Relaxed structures from a DFT study of the ligand transfer F* + Al(CH3)3 → CH3* + AlF(CH3)2, which hands CH3 to a top Al atom (originally bonded to 2 O and 2 F) on fluorinated α-Al2O3(0001), with 10.2 F per nm²

They can include metastable forms and reference structures, such as a clean host or a free molecule. Learned potentials proposed many of the starting structures, and made any amorphous part.

A slab (Al57C3F28H9O70), relaxed in r2SCAN+rVV10 with the first 42 atoms held:
167
Lattice="12.5758 0 0 -6.2879 10.891 0 0 0 27.5" pbc="T T F"
F 8.126 1.446 6.001
F 3.639 3.002 6.001
F -0.848 4.56 6
F 7.23 6.113 6.001
F 2.74 7.672 6
F -1.755 9.225 6
F 6.331 10.783 6
Al 0.031 0.167 7.603
Al 8.114 1.724 7.604
Al 3.624 3.28 7.603
Al -0.867 4.836 7.604
Al 7.217 6.391 7.604
Al 2.726 7.947 7.604
Al -1.766 9.503 7.603
F 8.436 0.029 8.319
F 3.944 1.584 8.319
F -0.547 3.14 8.318
F 7.538 4.697 8.318
F 3.046 6.253 8.318
F -1.445 7.808 8.318
F 6.639 9.364 8.318
O 11.106 0.622 8.385
O 1.325 1.072 8.357
O 6.614 2.178 8.385
O 9.409 2.628 8.357
O 2.123 3.734 8.385
O 4.918 4.184 8.357
O -2.368 5.29 8.385
O 0.427 5.74 8.357
O 5.716 6.846 8.385
O -4.065 7.295 8.357
O 1.225 8.402 8.385
O 4.02 8.852 8.357
O -3.267 9.957 8.384
O -0.472 10.407 8.357
Al 5.508 1.033 9.221
Al 1.017 2.589 9.221
Al 9.102 4.145 9.221
Al 4.61 5.701 9.221
Al 0.118 7.257 9.221
Al -4.372 8.813 9.221
Al 3.712 10.369 9.221
Al 2.664 0.471 9.544
Al 10.745 2.024 9.545
Al 6.255 3.581 9.544
Al 1.764 5.137 9.54
Al -2.728 6.692 9.544
Al 5.359 8.25 9.541
Al 0.866 9.807 9.543
O 4.291 0.105 10.468
O 6.814 0.521 10.489
O 9.607 0.898 10.473
O -0.202 1.663 10.47
O 2.321 2.084 10.484
O 5.119 2.453 10.462
O 7.882 3.222 10.468
O 10.406 3.635 10.486
O 0.626 4.011 10.466
O 3.386 4.785 10.455
O 5.918 5.2 10.48
O 8.712 5.567 10.469
O -1.102 6.332 10.467
O 1.421 6.75 10.488
O 4.221 7.128 10.466
O 6.986 7.89 10.469
O -3.067 8.306 10.49
O -0.27 8.678 10.467
O 2.493 9.445 10.47
O 5.018 9.862 10.489
O -4.76 10.235 10.47
Al 0.017 0.01 11.297
Al 8.092 1.567 11.307
Al 3.611 3.129 11.291
Al -0.886 4.672 11.291
Al 7.201 6.23 11.296
Al 2.709 7.79 11.291
Al -1.777 9.345 11.292
Al 5.375 1.032 11.83
Al 0.89 2.582 11.821
Al 8.956 4.136 11.828
Al 4.48 5.705 11.81
Al -0.012 7.249 11.817
Al -4.502 8.811 11.821
Al 3.577 10.368 11.822
O 11.153 0.512 12.635
O 3.857 1.69 12.631
O 6.674 2.059 12.62
O 2.17 3.623 12.627
O 4.687 4.065 12.607
O -2.324 5.175 12.627
O 0.204 5.592 12.648
O 2.968 6.368 12.642
O 5.764 6.747 12.627
O -1.524 7.914 12.649
O 1.272 8.293 12.628
O -3.217 9.852 12.641
O 8.356 0.134 12.668
O 1.106 0.927 12.656
O 9.186 2.482 12.655
O -0.626 3.245 12.653
O 7.447 4.802 12.66
O 8.291 7.153 12.651
O 3.798 8.712 12.655
O 6.563 9.475 12.656
O -0.693 10.26 12.661
Al 2.754 0.579 13.593
Al 10.806 2.122 13.579
Al 6.282 3.666 13.609
Al 1.84 5.229 13.562
Al -2.661 6.785 13.571
Al 5.426 8.351 13.579
Al 0.935 9.901 13.581
Al 12.466 0.01 13.889
Al 7.936 1.559 13.909
Al 3.506 3.116 13.887
Al -1.015 4.66 13.882
Al 7.068 6.227 13.887
Al 2.582 7.778 13.881
Al -1.913 9.337 13.884
F 5.076 2.675 14.635
O 2.384 1.977 14.735
O 10.455 3.528 14.739
O 3.163 4.637 14.75
O 5.963 5.113 14.742
O 1.478 6.632 14.721
O -3.011 8.19 14.736
O 5.067 9.759 14.743
O 6.86 0.4 14.779
F 9.529 1.008 14.816
O -0.421 1.521 14.769
O 7.665 3.078 14.771
F 0.545 4.118 14.817
F 8.638 5.681 14.81
O -1.328 6.173 14.757
F 4.142 7.236 14.812
O 6.769 7.75 14.766
F -0.343 8.752 14.805
O 2.268 9.284 14.769
F -4.837 10.348 14.817
O -2.202 10.839 14.803
Al 0.882 2.429 15.505
Al 8.953 3.986 15.508
Al 4.454 5.533 15.509
Al -0.022 7.053 15.496
Al -4.511 8.656 15.502
Al 3.557 10.208 15.502
Al 5.424 0.527 15.808
F 5.196 1.936 16.856
F 0.901 2.65 17.123
F 8.924 4.231 17.123
F 4.42 5.779 17.123
F -0.015 7.212 17.123
F -4.457 8.936 17.112
H -1.405 9.405 17.125
F 3.473 10.447 17.117
H 0.342 9.695 17.179
C -0.635 10.142 17.381
H 8.018 1.237 18.389
Al 5.459 1.179 18.504
H -0.684 10.051 18.48
H 2.982 0.656 18.828
C 7.252 1.632 19.063
H 7.394 2.716 19.104
C 3.751 1.18 19.404
H 3.387 2.2 19.557
H 7.484 1.244 20.059
H 3.791 0.707 20.388

A slab (Al57C3F28H9O70), relaxed in r2SCAN+rVV10 with the first 42 atoms held:
167
Lattice="12.5758 0 0 -6.2879 10.891 0 0 0 27.5" pbc="T T F"
F 8.126 1.446 6.001
F 3.639 3.002 6.001
F -0.848 4.56 6
F 7.23 6.113 6.001
F 2.74 7.672 6
F -1.755 9.225 6
F 6.331 10.783 6
Al 0.031 0.167 7.603
Al 8.114 1.724 7.604
Al 3.624 3.28 7.603
Al -0.867 4.836 7.604
Al 7.217 6.391 7.604
Al 2.726 7.947 7.604
Al -1.766 9.503 7.603
F 8.436 0.029 8.319
F 3.944 1.584 8.319
F -0.547 3.14 8.318
F 7.538 4.697 8.318
F 3.046 6.253 8.318
F -1.445 7.808 8.318
F 6.639 9.364 8.318
O 11.106 0.622 8.385
O 1.325 1.072 8.357
O 6.614 2.178 8.385
O 9.409 2.628 8.357
O 2.123 3.734 8.385
O 4.918 4.184 8.357
O -2.368 5.29 8.385
O 0.427 5.74 8.357
O 5.716 6.846 8.385
O -4.065 7.295 8.357
O 1.225 8.402 8.385
O 4.02 8.852 8.357
O -3.267 9.957 8.384
O -0.472 10.407 8.357
Al 5.508 1.033 9.221
Al 1.017 2.589 9.221
Al 9.102 4.145 9.221
Al 4.61 5.701 9.221
Al 0.118 7.257 9.221
Al -4.372 8.813 9.221
Al 3.712 10.369 9.221
Al 2.664 0.471 9.544
Al 10.745 2.024 9.545
Al 6.255 3.581 9.544
Al 1.765 5.137 9.54
Al -2.728 6.692 9.544
Al 5.359 8.25 9.542
Al 0.866 9.807 9.542
O 4.291 0.105 10.469
O 6.814 0.521 10.489
O 9.607 0.898 10.472
O -0.202 1.663 10.47
O 2.321 2.084 10.485
O 5.119 2.453 10.463
O 7.882 3.222 10.468
O 10.406 3.635 10.486
O 0.626 4.011 10.465
O 3.386 4.785 10.455
O 5.918 5.199 10.48
O 8.712 5.567 10.469
O -1.101 6.332 10.467
O 1.422 6.75 10.488
O 4.221 7.128 10.466
O 6.986 7.89 10.469
O -3.067 8.306 10.491
O -0.27 8.678 10.467
O 2.493 9.445 10.47
O 5.018 9.861 10.489
O -4.76 10.235 10.47
Al 0.017 0.01 11.296
Al 8.092 1.567 11.307
Al 3.611 3.129 11.292
Al -0.886 4.672 11.29
Al 7.201 6.231 11.297
Al 2.71 7.79 11.292
Al -1.777 9.345 11.292
Al 5.375 1.032 11.83
Al 0.89 2.581 11.821
Al 8.956 4.136 11.827
Al 4.48 5.705 11.81
Al -0.012 7.25 11.817
Al -4.502 8.811 11.821
Al 3.577 10.368 11.822
O 11.153 0.512 12.634
O 3.857 1.689 12.632
O 6.674 2.06 12.62
O 2.17 3.622 12.628
O 4.687 4.065 12.606
O -2.324 5.176 12.626
O 0.204 5.592 12.648
O 2.968 6.368 12.643
O 5.765 6.747 12.628
O -1.524 7.914 12.649
O 1.272 8.293 12.629
O -3.217 9.852 12.642
O 8.356 0.134 12.668
O 1.106 0.927 12.656
O 9.186 2.482 12.654
O -0.626 3.245 12.651
O 7.448 4.802 12.66
O 8.291 7.153 12.652
O 3.798 8.712 12.656
O 6.563 9.475 12.656
O -0.693 10.26 12.661
Al 2.753 0.579 13.594
Al 10.806 2.122 13.577
Al 6.283 3.666 13.609
Al 1.84 5.229 13.562
Al -2.66 6.786 13.571
Al 5.426 8.35 13.579
Al 0.934 9.902 13.581
Al 12.466 0.01 13.888
Al 7.936 1.559 13.909
Al 3.505 3.115 13.887
Al -1.015 4.661 13.881
Al 7.069 6.227 13.887
Al 2.582 7.778 13.883
Al -1.913 9.338 13.884
F 5.076 2.675 14.633
O 2.382 1.977 14.737
O 10.457 3.527 14.737
O 3.163 4.636 14.749
O 5.964 5.113 14.742
O 1.477 6.633 14.722
O -3.01 8.19 14.736
O 5.067 9.759 14.742
O 6.86 0.401 14.78
F 9.529 1.008 14.816
O -0.423 1.52 14.767
O 7.667 3.079 14.771
F 0.546 4.119 14.815
F 8.638 5.68 14.812
O -1.328 6.173 14.756
F 4.142 7.235 14.818
O 6.769 7.749 14.766
F -0.344 8.753 14.806
O 2.268 9.285 14.77
F -4.836 10.348 14.816
O -2.202 10.839 14.804
Al 0.878 2.43 15.504
Al 8.956 3.985 15.508
Al 4.455 5.528 15.51
Al -0.023 7.054 15.497
Al -4.511 8.657 15.502
Al 3.558 10.209 15.501
Al 5.423 0.53 15.808
F 5.177 1.938 16.853
F 0.88 2.656 17.121
F 8.94 4.226 17.124
F 4.423 5.747 17.129
F -0.018 7.216 17.122
F -4.457 8.941 17.111
H -1.402 9.411 17.134
F 3.477 10.448 17.117
H 0.345 9.705 17.176
C -0.632 10.15 17.383
H 7.992 1.292 18.403
Al 5.435 1.188 18.503
H -0.671 10.062 18.483
H 2.956 0.657 18.793
C 7.216 1.667 19.078
H 7.34 2.753 19.129
C 3.723 1.157 19.393
H 3.357 2.169 19.589
H 7.451 1.275 20.071
H 3.759 0.641 20.356

A slab (Al57C3F28H9O70), relaxed in r2SCAN+rVV10 with the first 42 atoms held:
167
Lattice="12.5758 0 0 -6.2879 10.891 0 0 0 27.5" pbc="T T F"
F 8.126 1.446 6.001
F 3.639 3.002 6.001
F -0.848 4.56 6
F 7.23 6.113 6.001
F 2.74 7.672 6
F -1.755 9.225 6
F 6.331 10.783 6
Al 0.031 0.167 7.603
Al 8.114 1.724 7.604
Al 3.624 3.28 7.603
Al -0.867 4.836 7.604
Al 7.217 6.391 7.604
Al 2.726 7.947 7.604
Al -1.766 9.503 7.603
F 8.436 0.029 8.319
F 3.944 1.584 8.319
F -0.547 3.14 8.318
F 7.538 4.697 8.318
F 3.046 6.253 8.318
F -1.445 7.808 8.318
F 6.639 9.364 8.318
O 11.106 0.622 8.385
O 1.325 1.072 8.357
O 6.614 2.178 8.385
O 9.409 2.628 8.357
O 2.123 3.734 8.385
O 4.918 4.184 8.357
O -2.368 5.29 8.385
O 0.427 5.74 8.357
O 5.716 6.846 8.385
O -4.065 7.295 8.357
O 1.225 8.402 8.385
O 4.02 8.852 8.357
O -3.267 9.957 8.384
O -0.472 10.407 8.357
Al 5.508 1.033 9.221
Al 1.017 2.589 9.221
Al 9.102 4.145 9.221
Al 4.61 5.701 9.221
Al 0.118 7.257 9.221
Al -4.372 8.813 9.221
Al 3.712 10.369 9.221
Al 2.664 0.471 9.544
Al 10.745 2.024 9.545
Al 6.255 3.581 9.544
Al 1.765 5.137 9.54
Al -2.728 6.692 9.544
Al 5.359 8.25 9.541
Al 0.866 9.807 9.542
O 4.29 0.105 10.469
O 6.814 0.521 10.489
O 9.607 0.898 10.473
O -0.202 1.664 10.47
O 2.321 2.083 10.485
O 5.12 2.453 10.463
O 7.882 3.222 10.468
O 10.406 3.634 10.487
O 0.626 4.011 10.466
O 3.386 4.785 10.455
O 5.918 5.199 10.48
O 8.712 5.567 10.469
O -1.101 6.332 10.468
O 1.422 6.75 10.488
O 4.222 7.128 10.466
O 6.986 7.891 10.469
O -3.067 8.306 10.491
O -0.27 8.678 10.468
O 2.493 9.445 10.47
O 5.018 9.861 10.489
O -4.76 10.235 10.47
Al 0.016 0.01 11.296
Al 8.092 1.567 11.306
Al 3.611 3.129 11.292
Al -0.886 4.673 11.29
Al 7.201 6.231 11.296
Al 2.71 7.79 11.292
Al -1.777 9.345 11.292
Al 5.375 1.032 11.83
Al 0.89 2.582 11.821
Al 8.957 4.136 11.827
Al 4.48 5.705 11.811
Al -0.012 7.25 11.818
Al -4.503 8.811 11.821
Al 3.577 10.368 11.822
O 11.153 0.512 12.634
O 3.857 1.69 12.633
O 6.674 2.06 12.62
O 2.17 3.623 12.628
O 4.687 4.065 12.607
O -2.324 5.175 12.627
O 0.204 5.593 12.648
O 2.968 6.368 12.643
O 5.764 6.747 12.628
O -1.524 7.915 12.649
O 1.272 8.293 12.63
O -3.217 9.852 12.642
O 8.356 0.135 12.668
O 1.106 0.927 12.657
O 9.186 2.482 12.655
O -0.626 3.245 12.652
O 7.448 4.802 12.66
O 8.291 7.153 12.652
O 3.798 8.712 12.655
O 6.563 9.475 12.657
O -0.693 10.261 12.662
Al 2.753 0.579 13.594
Al 10.806 2.122 13.578
Al 6.283 3.666 13.609
Al 1.84 5.229 13.563
Al -2.66 6.786 13.571
Al 5.426 8.35 13.58
Al 0.934 9.902 13.581
Al 12.466 0.01 13.888
Al 7.936 1.56 13.909
Al 3.506 3.115 13.888
Al -1.014 4.661 13.881
Al 7.069 6.228 13.886
Al 2.582 7.779 13.883
Al -1.913 9.338 13.883
F 5.077 2.674 14.635
O 2.382 1.978 14.737
O 10.457 3.528 14.738
O 5.964 5.113 14.741
O 1.478 6.633 14.723
O -3.01 8.19 14.736
O 5.067 9.759 14.744
O 6.86 0.402 14.78
F 9.53 1.01 14.814
O -0.423 1.52 14.767
O 7.667 3.079 14.771
F 0.546 4.12 14.815
O 3.164 4.637 14.75
F 8.639 5.681 14.81
O -1.328 6.173 14.756
F 4.142 7.236 14.814
O 6.769 7.749 14.766
F -0.343 8.752 14.805
O 2.268 9.285 14.77
F -4.837 10.348 14.817
O -2.203 10.839 14.803
Al 0.878 2.429 15.504
Al 8.955 3.987 15.508
Al 4.456 5.531 15.509
Al -0.023 7.054 15.497
Al -4.511 8.656 15.502
Al 3.558 10.21 15.502
Al 5.423 0.53 15.807
F 5.172 1.934 16.857
F 0.884 2.654 17.121
F 8.936 4.235 17.123
F 4.429 5.763 17.126
F -0.017 7.213 17.123
F -4.455 8.936 17.113
H -1.397 9.401 17.129
F 3.471 10.46 17.115
H 0.348 9.706 17.163
C -0.632 10.144 17.379
Al 5.398 1.169 18.506
H 7.956 1.289 18.466
H -0.658 10.048 18.478
H 2.919 0.608 18.731
C 7.162 1.658 19.123
H 7.278 2.744 19.179
C 3.665 1.109 19.355
H 3.283 2.113 19.557
H 7.376 1.265 20.121
H 3.686 0.58 20.312

A slab (Al56CF27H3O70), relaxed in r2SCAN+rVV10 with the first 42 atoms held:
157
Lattice="12.5758 0 0 -6.2879 10.891 0 0 0 27.5" pbc="T T F"
F 8.126 1.446 6.001
F 3.639 3.002 6.001
F -0.848 4.56 6
F 7.23 6.113 6.001
F 2.74 7.672 6
F -1.755 9.225 6
F 6.331 10.783 6
Al 0.031 0.167 7.603
Al 8.114 1.724 7.604
Al 3.624 3.28 7.603
Al -0.867 4.836 7.604
Al 7.217 6.391 7.604
Al 2.726 7.947 7.604
Al -1.766 9.503 7.603
F 8.436 0.029 8.319
F 3.944 1.584 8.319
F -0.547 3.14 8.318
F 7.538 4.697 8.318
F 3.046 6.253 8.318
F -1.445 7.808 8.318
F 6.639 9.364 8.318
O 11.106 0.622 8.385
O 1.325 1.072 8.357
O 6.614 2.178 8.385
O 9.409 2.628 8.357
O 2.123 3.734 8.385
O 4.918 4.184 8.357
O -2.368 5.29 8.385
O 0.427 5.74 8.357
O 5.716 6.846 8.385
O -4.065 7.295 8.357
O 1.225 8.402 8.385
O 4.02 8.852 8.357
O -3.267 9.957 8.384
O -0.472 10.407 8.357
Al 5.508 1.033 9.221
Al 1.017 2.589 9.221
Al 9.102 4.145 9.221
Al 4.61 5.701 9.221
Al 0.118 7.257 9.221
Al -4.372 8.813 9.221
Al 3.712 10.369 9.221
Al 2.663 0.47 9.542
Al 10.747 2.025 9.543
Al 6.255 3.581 9.543
Al 1.764 5.137 9.542
Al -2.727 6.693 9.543
Al 5.357 8.249 9.543
Al 0.866 9.805 9.542
O 4.288 0.11 10.466
O 6.814 0.525 10.486
O 9.61 0.9 10.467
O -0.203 1.666 10.468
O 2.321 2.082 10.487
O 5.118 2.456 10.466
O 7.882 3.222 10.467
O 10.406 3.637 10.488
O 0.627 4.012 10.467
O 3.39 4.779 10.467
O 5.915 5.194 10.488
O 8.712 5.567 10.468
O -1.101 6.333 10.468
O 1.423 6.749 10.488
O 4.22 7.124 10.468
O 6.984 7.889 10.469
O -3.068 8.305 10.487
O -0.271 8.678 10.466
O 2.493 9.445 10.468
O 5.017 9.861 10.489
O -4.763 10.235 10.466
Al 0.015 0.01 11.296
Al 8.098 1.566 11.297
Al 3.608 3.122 11.295
Al -0.884 4.677 11.294
Al 7.201 6.233 11.296
Al 2.709 7.79 11.295
Al -1.782 9.346 11.294
Al 5.376 1.03 11.823
Al 0.886 2.585 11.821
Al 8.966 4.141 11.822
Al 4.478 5.698 11.82
Al -0.014 7.254 11.82
Al -4.505 8.81 11.82
Al 3.579 10.366 11.82
O 11.153 0.515 12.63
O 3.863 1.698 12.645
O 6.663 2.071 12.624
O 2.17 3.627 12.629
O 4.694 4.045 12.646
O -2.323 5.183 12.629
O 0.203 5.597 12.65
O 5.762 6.74 12.63
O 1.272 8.294 12.629
O -3.22 9.849 12.626
O -0.695 10.262 12.643
O 8.357 0.139 12.65
O 1.103 0.929 12.651
O 9.186 2.486 12.65
O -0.627 3.251 12.652
O 7.455 4.806 12.655
O 2.967 6.364 12.652
O 8.288 7.152 12.65
O -1.524 7.918 12.651
O 3.797 8.709 12.651
O 6.56 9.475 12.653
Al 2.736 0.571 13.581
Al 10.809 2.126 13.579
Al 6.313 3.676 13.587
Al 1.83 5.236 13.577
Al -2.661 6.796 13.577
Al 5.424 8.351 13.58
Al 0.928 9.909 13.58
Al 12.46 0.008 13.89
Al 7.958 1.559 13.891
Al 3.483 3.116 13.89
Al -1.016 4.674 13.888
Al 7.068 6.228 13.89
Al 2.576 7.785 13.889
Al -1.912 9.347 13.888
O 6.853 0.418 14.729
O 2.369 1.978 14.733
O 10.453 3.534 14.735
O 5.96 5.092 14.737
O 1.468 6.643 14.735
O -3.02 8.201 14.732
O 5.062 9.758 14.736
F 9.533 1.014 14.803
O -0.425 1.523 14.764
F 5.048 2.583 14.782
O 7.661 3.076 14.763
F 0.548 4.126 14.807
O 3.167 4.633 14.76
F 8.634 5.68 14.811
O -1.323 6.188 14.763
F 4.141 7.235 14.812
O 6.763 7.746 14.763
F -0.348 8.791 14.803
O 2.27 9.299 14.763
F -4.842 10.349 14.808
O -2.216 10.861 14.755
Al 0.869 2.432 15.51
Al 8.951 3.984 15.512
Al 4.458 5.54 15.513
Al -0.032 7.099 15.512
Al -4.519 8.655 15.512
Al 3.559 10.211 15.511
Al 5.363 0.854 15.591
F 0.876 2.694 17.119
F 8.922 4.226 17.123
F 4.443 5.776 17.125
F -0.052 7.375 17.118
F -4.521 8.924 17.119
F 3.526 10.483 17.118
C 5.34 1.151 17.479
H 4.384 1.562 17.815
H 6.125 1.845 17.793
H 5.498 0.222 18.032

A slab (Al57C3F28H9O70), relaxed in r2SCAN+rVV10 with the first 42 atoms held:
167
Lattice="12.5758 0 0 -6.2879 10.891 0 0 0 27.5" pbc="T T F"
F 8.126 1.446 6.001
F 3.639 3.002 6.001
F -0.848 4.56 6
F 7.23 6.113 6.001
F 2.74 7.672 6
F -1.755 9.225 6
F 6.331 10.783 6
Al 0.031 0.167 7.603
Al 8.114 1.724 7.604
Al 3.624 3.28 7.603
Al -0.867 4.836 7.604
Al 7.217 6.391 7.604
Al 2.726 7.947 7.604
Al -1.766 9.503 7.603
F 8.436 0.029 8.319
F 3.944 1.584 8.319
F -0.547 3.14 8.318
F 7.538 4.697 8.318
F 3.046 6.253 8.318
F -1.445 7.808 8.318
F 6.639 9.364 8.318
O 11.106 0.622 8.385
O 1.325 1.072 8.357
O 6.614 2.178 8.385
O 9.409 2.628 8.357
O 2.123 3.734 8.385
O 4.918 4.184 8.357
O -2.368 5.29 8.385
O 0.427 5.74 8.357
O 5.716 6.846 8.385
O -4.065 7.295 8.357
O 1.225 8.402 8.385
O 4.02 8.852 8.357
O -3.267 9.957 8.384
O -0.472 10.407 8.357
Al 5.508 1.033 9.221
Al 1.017 2.589 9.221
Al 9.102 4.145 9.221
Al 4.61 5.701 9.221
Al 0.118 7.257 9.221
Al -4.372 8.813 9.221
Al 3.712 10.369 9.221
Al 2.664 0.471 9.544
Al 10.745 2.024 9.546
Al 6.255 3.581 9.544
Al 1.765 5.137 9.54
Al -2.728 6.692 9.544
Al 5.359 8.25 9.541
Al 0.866 9.807 9.542
O 4.291 0.105 10.468
O 6.814 0.521 10.489
O 9.607 0.898 10.473
O -0.202 1.663 10.47
O 2.321 2.084 10.485
O 5.119 2.453 10.463
O 7.882 3.222 10.468
O 10.406 3.635 10.486
O 0.626 4.011 10.466
O 3.386 4.784 10.455
O 5.918 5.199 10.48
O 8.712 5.567 10.469
O -1.101 6.332 10.467
O 1.421 6.75 10.488
O 4.221 7.128 10.465
O 6.986 7.891 10.469
O -3.067 8.306 10.49
O -0.27 8.678 10.467
O 2.493 9.445 10.47
O 5.018 9.862 10.489
O -4.76 10.235 10.47
Al 0.017 0.01 11.297
Al 8.092 1.568 11.307
Al 3.611 3.129 11.292
Al -0.886 4.672 11.291
Al 7.201 6.231 11.296
Al 2.71 7.79 11.291
Al -1.777 9.345 11.292
Al 5.375 1.032 11.83
Al 0.89 2.582 11.822
Al 8.956 4.136 11.827
Al 4.48 5.705 11.81
Al -0.012 7.249 11.817
Al -4.502 8.811 11.821
Al 3.577 10.368 11.822
O 11.153 0.512 12.635
O 3.858 1.69 12.632
O 6.674 2.06 12.619
O 2.17 3.623 12.628
O 4.687 4.065 12.607
O -2.324 5.175 12.627
O 0.204 5.592 12.648
O 2.968 6.368 12.642
O 5.765 6.747 12.627
O -1.524 7.914 12.649
O 1.272 8.293 12.628
O -3.217 9.852 12.641
O 8.356 0.135 12.668
O 1.106 0.927 12.657
O 9.186 2.482 12.655
O -0.626 3.245 12.653
O 7.447 4.802 12.66
O 8.291 7.153 12.651
O 3.798 8.713 12.654
O 6.563 9.475 12.656
O -0.693 10.26 12.661
Al 2.754 0.579 13.594
Al 10.806 2.122 13.579
Al 6.282 3.666 13.61
Al 1.841 5.229 13.562
Al -2.661 6.785 13.571
Al 5.426 8.351 13.579
Al 0.934 9.901 13.58
Al 12.466 0.01 13.889
Al 7.935 1.559 13.909
Al 3.507 3.116 13.888
Al -1.014 4.66 13.882
Al 7.068 6.227 13.886
Al 2.582 7.779 13.881
Al -1.913 9.336 13.883
F 5.077 2.675 14.637
O 2.384 1.977 14.736
O 10.455 3.528 14.739
O 5.964 5.114 14.742
O 1.478 6.633 14.721
O -3.011 8.189 14.736
O 5.067 9.759 14.743
O 6.859 0.401 14.778
F 9.529 1.008 14.816
O -0.421 1.521 14.769
O 7.665 3.078 14.771
F 0.546 4.118 14.817
O 3.165 4.637 14.751
F 8.638 5.681 14.81
O -1.328 6.172 14.757
F 4.143 7.238 14.809
O 6.769 7.75 14.765
F -0.343 8.751 14.804
O 2.268 9.285 14.769
F -4.837 10.348 14.817
O -2.202 10.837 14.804
Al 0.882 2.429 15.505
Al 8.952 3.986 15.508
Al 4.455 5.535 15.508
Al -0.022 7.053 15.496
Al -4.511 8.656 15.502
Al 3.558 10.208 15.502
Al 5.423 0.526 15.809
F 5.173 1.927 16.861
F 0.902 2.65 17.123
F 8.92 4.231 17.123
F 4.425 5.793 17.121
F -0.013 7.209 17.123
F -4.459 8.935 17.113
H -1.392 9.4 17.127
F 3.472 10.447 17.117
H 0.355 9.695 17.16
C -0.621 10.137 17.377
H 8.015 1.252 18.38
Al 5.458 1.166 18.505
H -0.653 10.04 18.475
H 2.988 0.617 18.838
C 7.247 1.65 19.05
H 7.377 2.736 19.07
C 3.76 1.127 19.423
H 3.39 2.137 19.619
H 7.489 1.284 20.052
H 3.817 0.618 20.388

A slab (Al57C3F28H9O70), relaxed in r2SCAN+rVV10 with the first 42 atoms held:
167
Lattice="12.5758 0 0 -6.2879 10.891 0 0 0 27.5" pbc="T T F"
F 8.126 1.446 6.001
F 3.639 3.002 6.001
F -0.848 4.56 6
F 7.23 6.113 6.001
F 2.74 7.672 6
F -1.755 9.225 6
F 6.331 10.783 6
Al 0.031 0.167 7.603
Al 8.114 1.724 7.604
Al 3.624 3.28 7.603
Al -0.867 4.836 7.604
Al 7.217 6.391 7.604
Al 2.726 7.947 7.604
Al -1.766 9.503 7.603
F 8.436 0.029 8.319
F 3.944 1.584 8.319
F -0.547 3.14 8.318
F 7.538 4.697 8.318
F 3.046 6.253 8.318
F -1.445 7.808 8.318
F 6.639 9.364 8.318
O 11.106 0.622 8.385
O 1.325 1.072 8.357
O 6.614 2.178 8.385
O 9.409 2.628 8.357
O 2.123 3.734 8.385
O 4.918 4.184 8.357
O -2.368 5.29 8.385
O 0.427 5.74 8.357
O 5.716 6.846 8.385
O -4.065 7.295 8.357
O 1.225 8.402 8.385
O 4.02 8.852 8.357
O -3.267 9.957 8.384
O -0.472 10.407 8.357
Al 5.508 1.033 9.221
Al 1.017 2.589 9.221
Al 9.102 4.145 9.221
Al 4.61 5.701 9.221
Al 0.118 7.257 9.221
Al -4.372 8.813 9.221
Al 3.712 10.369 9.221
Al 2.664 0.471 9.545
Al 10.745 2.024 9.546
Al 6.255 3.581 9.544
Al 1.765 5.137 9.54
Al -2.728 6.692 9.544
Al 5.359 8.25 9.542
Al 0.866 9.807 9.542
O 4.291 0.105 10.468
O 6.814 0.521 10.489
O 9.607 0.898 10.473
O -0.202 1.663 10.47
O 2.321 2.084 10.485
O 5.119 2.453 10.463
O 7.882 3.222 10.468
O 10.406 3.635 10.486
O 0.626 4.011 10.466
O 3.386 4.785 10.455
O 5.918 5.199 10.48
O 8.712 5.567 10.469
O -1.101 6.332 10.467
O 1.421 6.75 10.488
O 4.221 7.128 10.465
O 6.986 7.89 10.469
O -3.067 8.306 10.49
O -0.27 8.678 10.467
O 2.493 9.445 10.47
O 5.018 9.862 10.489
O -4.76 10.235 10.47
Al 0.017 0.01 11.297
Al 8.092 1.567 11.307
Al 3.611 3.129 11.292
Al -0.886 4.672 11.291
Al 7.201 6.231 11.297
Al 2.71 7.79 11.291
Al -1.777 9.345 11.292
Al 5.375 1.032 11.83
Al 0.89 2.582 11.821
Al 8.956 4.136 11.828
Al 4.48 5.705 11.81
Al -0.012 7.249 11.817
Al -4.503 8.811 11.821
Al 3.577 10.368 11.822
O 11.153 0.512 12.635
O 3.857 1.69 12.632
O 6.674 2.06 12.62
O 2.17 3.623 12.628
O 4.687 4.065 12.607
O -2.324 5.175 12.627
O 0.204 5.592 12.648
O 2.968 6.368 12.642
O 5.765 6.747 12.627
O -1.524 7.914 12.649
O 1.272 8.293 12.628
O -3.217 9.852 12.641
O 8.356 0.135 12.668
O 1.106 0.927 12.657
O 9.186 2.482 12.655
O -0.626 3.245 12.653
O 7.447 4.802 12.66
O 8.291 7.153 12.651
O 3.798 8.713 12.654
O 6.563 9.475 12.656
O -0.693 10.26 12.661
Al 2.754 0.579 13.594
Al 10.806 2.122 13.579
Al 6.282 3.666 13.61
Al 1.84 5.229 13.562
Al -2.661 6.785 13.571
Al 5.426 8.351 13.579
Al 0.934 9.901 13.58
Al 12.466 0.01 13.889
Al 7.935 1.559 13.909
Al 3.507 3.116 13.888
Al -1.015 4.66 13.882
Al 7.068 6.228 13.887
Al 2.582 7.779 13.881
Al -1.913 9.337 13.883
F 5.077 2.675 14.637
O 2.384 1.977 14.736
O 10.455 3.528 14.739
O 5.963 5.114 14.743
O 1.478 6.633 14.721
O -3.011 8.19 14.736
O 5.067 9.759 14.743
O 6.859 0.401 14.779
F 9.529 1.008 14.816
O -0.421 1.521 14.769
O 7.665 3.079 14.771
F 0.546 4.119 14.817
O 3.164 4.637 14.751
F 8.638 5.681 14.81
O -1.328 6.172 14.757
F 4.143 7.237 14.809
O 6.769 7.75 14.766
F -0.343 8.751 14.804
O 2.268 9.284 14.769
F -4.837 10.348 14.817
O -2.202 10.838 14.803
Al 0.882 2.429 15.505
Al 8.952 3.986 15.508
Al 4.454 5.535 15.508
Al -0.022 7.053 15.496
Al -4.511 8.656 15.502
Al 3.557 10.208 15.502
Al 5.424 0.526 15.808
F 5.18 1.928 16.861
F 0.902 2.65 17.123
F 8.922 4.231 17.123
F 4.42 5.789 17.121
F -0.014 7.209 17.123
F -4.456 8.936 17.112
H -1.397 9.398 17.125
F 3.47 10.448 17.117
H 0.35 9.694 17.161
C -0.627 10.136 17.376
H 8.001 1.265 18.397
Al 5.444 1.163 18.506
H -0.659 10.038 18.475
H 2.971 0.61 18.811
C 7.227 1.64 19.075
H 7.352 2.725 19.127
C 3.733 1.128 19.4
H 3.358 2.14 19.579
H 7.465 1.246 20.067
H 3.778 0.631 20.373
